Relaxed structures: GaAs0.875P0.125/AlAs0.6875P0.3125 on AlAs0.6875P0.3125(110)

Each layer is strained to the substrate's lattice, and an alloy is one quasirandom cell.

Bulk AlAs0.6875P0.3125, strained in its (110) plane (16 Al, 11 As and 5 P atoms), relaxed in r2SCAN+rVV10:
32
Lattice="7.9224 0 0 0 11.204 0 0 0 7.9194" pbc="T T T"
Al 3.961 5.652 0.941
Al 7.88 11.192 0.942
As 1.983 4.202 0.974
As 5.939 4.202 0.974
Al 0 5.624 0.987
As 1.978 9.803 0.976
P 5.944 9.801 0.975
Al 4.003 11.166 0.987
As 3.968 1.364 2.979
As 7.916 1.361 2.978
Al 1.984 2.788 2.969
Al 5.938 2.797 2.975
As 3.97 7.037 2.976
As 7.914 7.04 2.976
Al 1.977 8.45 3.013
Al 5.945 8.485 2.972
As 1.983 4.201 4.965
As 5.939 4.202 4.965
Al 3.968 5.642 4.998
Al 7.917 5.614 4.952
P 1.979 9.806 4.966
P 5.943 9.804 4.964
Al 3.964 11.131 4.953
Al 7.919 11.157 4.997
As 3.967 1.368 6.921
P 7.915 1.362 6.921
Al 1.937 2.742 6.93
Al 5.984 2.751 6.923
P 3.97 7.04 6.922
As 7.915 7.042 6.923
Al 2.022 8.405 6.888
Al 5.901 8.441 6.926

A superlattice of the two layers (32 Al, 50 As, 32 Ga and 14 P atoms), relaxed in r2SCAN:
128
Lattice="7.9224 0 0 0 11.204 0 0 0 31.7756" pbc="T T T"
Ga -0.001 0.02 0.943
Ga 3.964 5.64 0.933
Ga 3.963 0 1.018
As 1.978 4.201 0.983
As 5.944 4.202 0.967
Ga 7.919 5.628 1.004
As 1.98 9.797 0.968
As 5.943 9.793 0.982
As 3.971 1.393 3.018
As 7.913 1.393 2.963
Ga 1.985 2.8 2.991
Ga 5.938 2.82 2.976
As 3.97 7.017 2.961
As 7.913 7.018 3.015
Ga 1.981 8.421 2.984
Ga 5.94 8.458 3.038
Ga 4.006 0.013 5.038
As 1.99 4.188 4.988
As 5.933 4.191 4.986
Ga 0.001 5.592 4.995
Ga 3.961 5.612 4.959
As 1.99 9.825 4.979
P 5.932 9.822 4.99
Ga 7.876 11.178 4.964
Ga 5.942 8.448 6.928
P 3.969 1.392 6.975
As 7.915 1.395 6.952
Ga 2.028 2.761 6.967
Ga 5.896 2.771 6.972
As 3.967 7.019 6.951
As 7.915 7.018 6.966
Ga 1.979 8.417 6.964
Ga 3.966 0.04 8.921
Ga 7.918 0.012 8.956
As 1.987 4.195 8.958
As 5.934 4.198 8.953
Ga 3.966 5.626 8.959
Ga 7.915 5.614 8.959
As 1.987 9.821 8.955
As 5.935 9.813 8.964
As 3.969 1.391 10.959
As 7.914 1.395 10.962
Ga 1.984 2.8 10.966
Ga 5.937 2.814 10.954
As 3.966 7.02 10.964
As 7.915 7.019 10.965
Ga 1.985 8.427 10.96
Ga 5.934 8.458 11.014
Ga 7.875 11.178 12.949
Ga 4.006 0.011 12.983
As 1.988 4.193 12.967
As 5.933 4.198 12.955
Ga 3.962 5.62 12.957
Ga 7.92 5.606 12.959
As 1.987 9.824 12.959
P 5.933 9.822 12.97
P 3.979 1.377 14.925
As 7.906 1.378 14.944
Ga 2.028 2.74 14.933
Ga 5.896 2.771 14.933
As 7.905 7.028 14.937
Ga 1.979 8.414 14.944
Ga 5.942 8.484 14.936
As 3.978 7.028 14.951
Al 4.008 0.001 16.859
As 1.989 4.184 16.916
As 5.933 4.185 16.931
Al 3.964 5.619 16.948
Al 7.919 5.601 16.914
As 1.99 9.825 16.934
P 5.932 9.817 16.918
Al 7.876 11.171 16.934
As 3.967 1.353 18.893
As 7.918 1.355 18.949
Al 1.984 2.776 18.911
Al 5.939 2.78 18.924
As 3.969 7.036 18.947
As 7.915 7.036 18.896
Al 5.94 8.482 18.904
Al 1.982 8.449 18.957
As 1.983 4.197 20.902
As 5.94 4.197 20.905
Al 7.917 5.612 20.881
P 1.979 9.798 20.911
P 5.944 9.795 20.901
Al 3.964 11.122 20.877
Al 3.968 5.635 20.954
Al 7.92 11.147 20.953
As 3.968 1.361 22.848
Al 2.023 8.398 22.831
P 7.916 1.357 22.869
Al 1.938 2.736 22.865
Al 5.985 2.745 22.862
P 3.97 7.034 22.872
As 7.915 7.034 22.858
Al 5.902 8.433 22.862
As 1.984 4.193 24.83
As 5.939 4.194 24.833
Al 0.001 5.616 24.843
Al 3.962 5.643 24.803
As 1.979 9.798 24.834
P 5.944 9.797 24.824
Al 4.004 11.16 24.839
Al 7.881 11.185 24.804
As 3.969 1.354 26.837
As 7.915 1.354 26.836
Al 1.985 2.776 26.822
Al 5.938 2.789 26.833
As 3.971 7.032 26.832
As 7.913 7.035 26.832
Al 5.945 8.481 26.818
Al 1.978 8.444 26.868
As 1.984 4.194 28.81
As 5.938 4.193 28.822
Al 3.965 5.631 28.847
Al 7.919 5.602 28.805
P 1.98 9.801 28.818
P 5.944 9.798 28.807
Al 3.963 11.124 28.819
Al 7.921 11.151 28.854
Al 2.026 8.399 30.736
Al 5.898 8.397 30.737
P 0.002 1.369 30.765
As 3.959 1.378 30.784
Al 5.989 2.743 30.781
Al 1.934 2.752 30.782
As 0.002 7.028 30.776
P 3.96 7.022 30.763
